Relaxed surfaces of LiVWO6 (P-1)

Miller indices refer to the conventional cell with roughly a = 5.1 Å, b = 6.8 Å, c = 7.4 Å, alpha = 66.0°, beta = 70.8°, gamma = 79.2°. A slab's termination, or an adsorbate's site, needn't be the most stable one. Unless it was free, the lattice is the bulk crystal's, which may come from another functional.

A (010) slab (8 Li, 48 O, 8 V and 8 W atoms), relaxed in r2SCAN+rVV10 with the first 28 atoms held:
72
Lattice="7.2436 0 0 3.6131 9.3398 0 0 0 26.9075" pbc="T T F"
W 3.65 0.003 11.308
V 5.428 4.63 11.327
W 1.834 4.673 11.308
V 3.612 9.3 11.327
O 7.263 1.621 11.601
O 5.448 6.291 11.601
O 3.627 1.7 11.752
O 9.055 6.37 11.752
O 1.817 3.837 12.828
O 5.439 3.929 12.77
O 7.246 8.507 12.828
O 3.623 8.599 12.77
Li 3.639 2.618 13.454
Li 7.261 2.618 13.454
Li 5.446 7.287 13.454
Li 9.067 7.287 13.454
O 1.84 1.306 14.137
O 5.461 1.398 14.079
O 7.268 5.976 14.137
O 3.646 6.068 14.079
O 3.651 3.535 15.156
O 9.08 8.205 15.156
O 7.258 3.614 15.306
O 5.443 8.284 15.306
V 1.851 0.605 15.581
W 5.444 0.562 15.6
W 3.629 5.232 15.6
V 7.279 5.275 15.581
Li 3.617 8.987 7.689
Li 1.864 4.41 7.809
O 5.225 8.024 7.948
O 3.446 3.318 8.026
O 7.442 3.429 7.98
O 9.244 7.965 8.021
O 7.228 0.933 9.036
O 5.456 5.578 9.088
O 9.055 5.665 9.241
O 3.629 1.015 9.259
W 7.238 2.628 9.503
V 3.627 2.652 9.486
W 5.419 7.258 9.495
V 9.091 7.338 9.493
O 7.257 7.639 9.933
O 5.441 2.953 9.968
O 1.813 2.919 10.069
O 3.618 7.573 10.088
O 7.248 4.347 10.801
O 3.632 4.369 10.786
O 5.437 9.024 10.798
O 9.062 9.027 10.772
O 3.644 0.878 16.136
O 7.27 0.881 16.109
O 9.075 5.536 16.122
O 5.459 5.558 16.107
O 1.845 2.332 16.819
O 3.65 6.986 16.839
O 7.265 6.952 16.94
O 5.45 2.266 16.974
V 3.615 2.567 17.414
W 7.287 2.647 17.413
W 5.468 7.277 17.405
V 9.08 7.253 17.421
O 9.078 8.89 17.648
O 3.652 4.24 17.666
O 7.25 4.327 17.819
O 5.478 8.972 17.871
O 3.463 1.94 18.887
O 5.265 6.476 18.927
O 9.261 6.587 18.882
O 7.481 1.881 18.96
Li 3.599 5.495 19.098
Li 1.846 0.918 19.219

A (121) slab (8 Li, 48 O, 8 V and 8 W atoms), relaxed in r2SCAN+rVV10 with the first 30 atoms held:
72
Lattice="7.2436 0 0 1.8239 9.4931 0 0 0 27.1805" pbc="T T F"
O 7.23 3.057 11.376
O 1.793 5.214 11.943
O 5.409 5.215 11.914
V 5.402 7.352 12.024
Li 3.596 1.262 12.094
Li 7.218 1.262 12.094
W 7.207 4.644 12.122
W 1.808 7.372 12.066
V 3.614 4.664 12.164
O 7.222 6.802 12.245
O 3.607 6.801 12.273
O 1.786 8.96 12.812
O 5.422 8.803 12.878
O 5.396 1.797 13.356
O 1.773 1.83 13.459
O 3.603 4.278 13.721
O 7.224 4.312 13.825
O 1.778 6.798 14.303
O 5.415 6.642 14.368
O 3.593 8.8 14.907
O 7.222 8.799 14.936
V 1.762 1.444 15.017
W 5.413 1.464 15.058
Li 1.781 4.847 15.087
Li 5.402 4.847 15.087
W 5.392 8.229 15.115
O 3.583 0.894 15.237
V 1.799 8.249 15.157
O 7.211 0.893 15.266
O 5.39 3.051 15.805
O 3.627 4.223 7.286
O 7.2 4.323 7.469
O 3.622 9.067 8.427
O 7.224 9.138 8.49
O 7.233 1.648 8.879
O 3.585 1.65 8.889
W 3.627 3.838 8.936
V 7.202 3.828 8.96
O 1.791 3.223 9.138
W 1.772 1.101 9.246
O 5.412 3.229 9.174
V 5.42 1.078 9.25
Li 3.594 7.339 9.331
Li 7.234 7.333 9.366
O 3.602 5.426 9.714
O 7.232 5.26 9.894
O 1.803 7.693 10.354
O 5.404 7.718 10.45
O 5.396 0.74 10.83
O 1.791 0.708 10.928
O 3.582 3.236 11.307
O 1.794 2.872 15.873
O 3.586 5.4 16.252
O 7.224 5.368 16.35
O 1.796 7.883 16.731
O 5.397 7.908 16.827
O 5.388 0.848 17.287
O 1.774 0.682 17.467
Li 3.606 8.262 17.85
Li 7.21 8.268 17.815
W 3.604 5.007 17.935
V 7.2 5.03 17.93
O 3.585 2.885 18.043
O 7.208 2.879 18.007
W 1.75 2.27 18.244
V 5.418 2.28 18.221
O 1.791 4.458 18.292
O 5.387 4.46 18.302
O 7.22 6.463 18.691
O 3.579 6.534 18.754
O 5.42 1.785 19.711
O 1.75 1.886 19.894

A (1-11) slab (8 Li, 48 O, 8 V and 8 W atoms), relaxed in r2SCAN+rVV10 with the first 32 atoms held:
72
Lattice="7.2436 0 0 0.026 9.0665 0 0 0 26.6527" pbc="T T F"
O 1.82 2.542 10.958
O 5.448 2.514 10.953
O 0.033 6.928 11.405
O 3.655 7.035 11.386
W 3.65 2.64 11.547
V 7.243 2.684 11.533
Li 1.833 5.604 11.76
Li 5.454 5.604 11.76
V 3.666 8.524 11.986
W 7.259 8.568 11.972
O 7.254 4.173 12.133
O 3.633 4.28 12.114
O 1.845 8.666 12.561
O 5.461 8.694 12.566
O 0.02 1.637 12.851
O 3.627 1.68 13.015
O 5.467 6.066 13.637
O 1.83 6.108 13.801
O 0.03 8.146 14.091
O 3.659 8.118 14.086
O 5.461 3.465 14.539
O 1.84 3.572 14.52
W 1.86 8.244 14.681
V 5.454 8.288 14.667
Li 0.017 2.141 14.893
Li 3.639 2.141 14.893
V 1.851 5.061 15.119
W 5.444 5.105 15.105
O 1.817 0.818 15.247
O 5.439 0.711 15.266
O 0.03 5.203 15.695
O 3.645 5.232 15.7
O 1.766 3.967 7.421
O 5.469 3.956 7.591
O 3.628 5.853 7.72
O 7.202 5.99 7.791
O 1.867 1.324 8.19
O 5.496 1.404 8.19
V 1.816 5.982 8.33
W 5.401 5.987 8.348
O 1.911 7.556 8.725
O 5.286 7.727 8.677
Li 6.767 8.994 8.682
W 1.809 2.928 8.824
Li 3.44 8.853 8.822
V 5.467 2.869 8.852
O 3.642 3.036 9.425
O 0.01 3.046 9.454
O 1.831 5.128 9.758
O 5.405 5.249 9.918
O 7.231 0.426 10.483
O 3.613 0.5 10.666
O 5.48 7.245 15.987
O 1.862 7.319 16.17
O 3.688 2.496 16.735
O 0.019 2.618 16.894
O 1.84 4.699 17.199
O 5.451 4.709 17.228
W 0.041 4.817 17.829
V 3.627 4.876 17.801
Li 5.68 7.959 17.83
O 7.183 0.189 17.927
O 3.808 0.018 17.976
Li 2.352 7.817 17.971
V 0.034 1.764 18.323
W 3.692 1.759 18.305
O 3.597 6.341 18.463
O 7.227 6.422 18.463
O 1.891 1.756 18.862
O 5.466 1.893 18.933
O 3.625 3.789 19.062
O 0.084 3.778 19.232

A (010) slab (12 Li, 72 O, 12 V and 12 W atoms), relaxed in r2SCAN+rVV10 with the first 48 atoms held:
108
Lattice="7.2436 0 0 3.6131 9.3398 0 0 0 32.9912" pbc="T T F"
O 1.817 3.837 12.828
O 5.439 3.929 12.77
O 7.246 8.507 12.828
O 3.623 8.599 12.77
Li 3.639 2.618 13.454
Li 7.261 2.618 13.454
Li 5.446 7.287 13.454
Li 9.067 7.287 13.454
O 1.84 1.306 14.137
O 5.461 1.398 14.079
O 7.268 5.976 14.137
O 3.646 6.068 14.079
O 3.651 3.535 15.156
O 9.08 8.205 15.156
O 7.258 3.614 15.306
O 5.443 8.284 15.306
V 1.851 0.605 15.581
W 5.444 0.562 15.6
W 3.629 5.232 15.6
V 7.279 5.275 15.581
O 3.645 0.868 16.125
O 7.274 0.885 16.103
O 9.074 5.538 16.125
O 5.459 5.555 16.103
O 1.844 2.315 16.866
O 5.459 2.297 16.889
O 3.643 6.967 16.889
O 7.272 6.985 16.866
V 3.638 2.578 17.411
W 7.289 2.62 17.391
V 9.067 7.248 17.411
W 5.473 7.29 17.391
O 3.659 4.239 17.685
O 9.087 8.909 17.685
O 7.266 4.317 17.836
O 5.451 8.987 17.836
O 7.272 1.784 18.912
O 3.649 1.877 18.854
O 5.456 6.454 18.912
O 9.078 6.546 18.854
Li 1.85 0.565 19.537
Li 5.472 0.565 19.537
Li 3.656 5.235 19.537
Li 7.278 5.235 19.537
O 5.479 3.924 20.221
O 1.856 4.016 20.163
O 3.663 8.594 20.221
O 7.285 8.686 20.163
Li 3.615 8.99 7.67
Li 1.866 4.427 7.812
O 5.216 8.018 7.942
O 3.438 3.325 8.027
O 7.451 3.451 7.992
O 9.25 7.96 8.015
O 7.225 0.944 9.005
O 5.45 5.578 9.095
O 3.626 1.026 9.271
O 9.058 5.67 9.252
W 7.238 2.629 9.503
V 3.623 2.666 9.489
W 5.418 7.261 9.491
V 9.088 7.344 9.491
O 7.253 7.642 9.918
O 5.439 2.964 9.96
O 1.813 2.917 10.083
O 3.619 7.573 10.095
O 7.249 4.349 10.807
O 3.629 4.379 10.794
O 5.436 9.029 10.795
O 9.06 9.015 10.767
W 3.648 0.006 11.305
V 5.428 4.641 11.327
W 1.831 4.68 11.323
V 3.617 9.283 11.325
O 7.239 1.612 11.567
O 5.465 6.298 11.612
O 3.658 1.688 11.78
O 9.028 6.374 11.766
O 1.89 1.479 21.225
O 7.259 6.165 21.212
O 5.452 1.555 21.38
O 3.678 6.241 21.424
W 1.843 3.173 21.668
V 5.489 3.212 21.664
W 7.27 7.847 21.686
V 3.67 7.909 21.666
O 3.669 3.504 22.184
O 7.288 3.474 22.197
O 5.47 8.178 22.224
O 9.094 8.164 22.196
O 7.298 0.28 22.896
O 9.104 4.936 22.908
O 5.478 4.888 23.031
O 3.664 0.21 23.073
V 1.83 0.509 23.5
W 5.5 0.592 23.5
W 3.68 5.224 23.489
V 7.295 5.187 23.502
O 1.859 2.183 23.74
O 7.291 6.827 23.72
O 5.468 2.275 23.896
O 3.693 6.909 23.986
O 3.466 4.402 25
O 7.479 4.528 24.964
O 5.281 9.232 24.976
O 9.314 9.174 25.05
Li 1.808 3.426 25.179
Li 3.672 8.202 25.321
